Relaxed structures: P63/mmc Ho(0001) on Fm-3m TiN(100)

5 cells of Ho(0001) on 6 of TiN(100), with [1-100] along [011]; the film is strained by −0.1% and −3.9% in the plane and +1.7% along its normal. The learned potential PET-MAD placed the film on the substrate, for up to three pairs of terminations. DFT then relaxed up to 6 Å on each side of the interface, with the rest of the substrate held and the rest of the film rigid, and the same atoms of each slab alone.

The interface (Ho25N36Ti36), relaxed in r2SCAN+rVV10:
97
Lattice="-5.9858 0 0 -2.9929 -8.9787 0 0 0 38.4" pbc="T T F"
N -5.984 -5.986 6.834
N -2.991 -5.986 6.834
N -5.984 -2.993 6.834
N -2.991 -2.993 6.834
N -5.984 0 6.834
N -2.991 0 6.834
Ti -7.482 -7.485 7.016
Ti -4.489 -7.485 7.016
Ti -7.482 -4.492 7.016
Ti -4.489 -4.492 7.016
Ti -4.489 -1.499 7.016
Ti -1.496 -1.499 7.016
N -7.482 -7.484 8.997
N -4.49 -7.484 8.997
Ti -5.988 -5.988 9.017
Ti -2.995 -5.988 9.017
N -4.49 -4.491 8.997
N -1.497 -4.491 8.997
Ti -5.988 -2.995 9.017
Ti -2.995 -2.995 9.017
N -4.49 -1.498 8.997
N -1.497 -1.498 8.997
Ti -2.995 -0.002 9.017
Ti -0.002 -0.002 9.017
Ti -7.485 -7.482 11.097
Ti -4.492 -7.482 11.097
N -5.986 -5.987 11.127
N -2.993 -5.987 11.127
Ti -4.492 -4.49 11.097
Ti -1.499 -4.49 11.097
N -5.986 -2.994 11.127
N -2.993 -2.994 11.127
Ti -4.492 -1.497 11.097
Ti -1.499 -1.497 11.097
N -2.993 -0.001 11.127
N -0.001 -0.001 11.127
N -7.482 -7.484 13.207
N -4.489 -7.484 13.205
Ti -5.986 -5.989 13.236
Ti -2.99 -5.987 13.236
N -7.481 -4.49 13.2
N -4.49 -4.49 13.2
Ti -5.987 -2.992 13.236
Ti -2.992 -2.992 13.237
N -4.489 -1.496 13.205
N -1.495 -1.496 13.208
Ti -2.993 -0.001 13.237
Ti 0 0 13.236
Ti -7.481 -7.48 15.337
Ti -4.487 -7.486 15.327
N -5.98 -5.985 15.322
N -2.994 -5.988 15.323
Ti -7.481 -4.489 15.305
Ti -4.483 -4.489 15.311
N -5.979 -2.993 15.323
N -2.994 -2.991 15.323
Ti -4.484 -1.492 15.328
Ti -1.496 -1.5 15.338
N -5.984 -0.002 15.336
N -2.99 0.001 15.336
Ti -5.982 -8.975 17.347
Ti -5.967 -5.974 17.319
Ti -2.998 -5.973 17.323
Ti -5.967 -3.004 17.32
Ti -2.997 -3.009 17.324
Ti -5.982 -0.003 17.348
N -4.481 -7.51 17.512
N -7.477 -7.442 17.543
N -4.485 -4.489 17.521
N -4.483 -1.467 17.512
N -1.492 -1.537 17.544
N -7.475 -4.49 17.582
Ho -4.474 -7.831 19.885
Ho -7.467 -6.609 19.862
Ho -4.524 -4.489 19.874
Ho -1.487 -2.368 19.864
Ho -4.479 -1.148 19.883
Ho -2.52 -4.471 22.746
Ho -8.551 -8.1 22.799
Ho -5.538 -6.251 22.845
Ho -5.536 -2.688 22.846
Ho -2.566 -0.837 22.795
Ho -4.559 -8.063 25.587
Ho -7.552 -6.267 25.587
Ho -4.559 -4.472 25.587
Ho -1.566 -2.676 25.587
Ho -4.559 -0.88 25.587
Ho -8.503 -8.065 28.512
Ho -5.51 -6.269 28.512
Ho -2.517 -4.473 28.512
Ho -5.51 -2.677 28.512
Ho -2.517 -0.882 28.512
Ho -4.57 -8.076 31.313
Ho -7.563 -6.281 31.313
Ho -4.57 -4.485 31.313
Ho -1.577 -2.689 31.313
Ho -4.57 -0.893 31.313

The strained slab of P63/mmc Ho(0001) alone (Ho25), relaxed in r2SCAN+rVV10:
25
Lattice="-5.9858 0 0 -2.9929 -8.9787 0 0 0 25.6" pbc="T T F"
Ho -4.52 -8.036 7.222
Ho -7.512 -6.24 7.222
Ho -4.52 -4.444 7.222
Ho -1.527 -2.649 7.222
Ho -4.52 -0.853 7.222
Ho -8.44 -8.036 9.977
Ho -5.447 -6.24 9.977
Ho -2.455 -4.444 9.977
Ho -5.447 -2.648 9.977
Ho -2.455 -0.852 9.977
Ho -4.489 -8.043 12.801
Ho -7.482 -6.247 12.801
Ho -4.489 -4.452 12.801
Ho -1.497 -2.656 12.801
Ho -4.489 -0.86 12.801
Ho -8.433 -8.044 15.726
Ho -5.44 -6.249 15.726
Ho -2.447 -4.453 15.726
Ho -5.44 -2.657 15.726
Ho -2.447 -0.862 15.726
Ho -4.5 -8.056 18.527
Ho -7.493 -6.261 18.527
Ho -4.5 -4.465 18.527
Ho -1.508 -2.669 18.527
Ho -4.5 -0.873 18.527
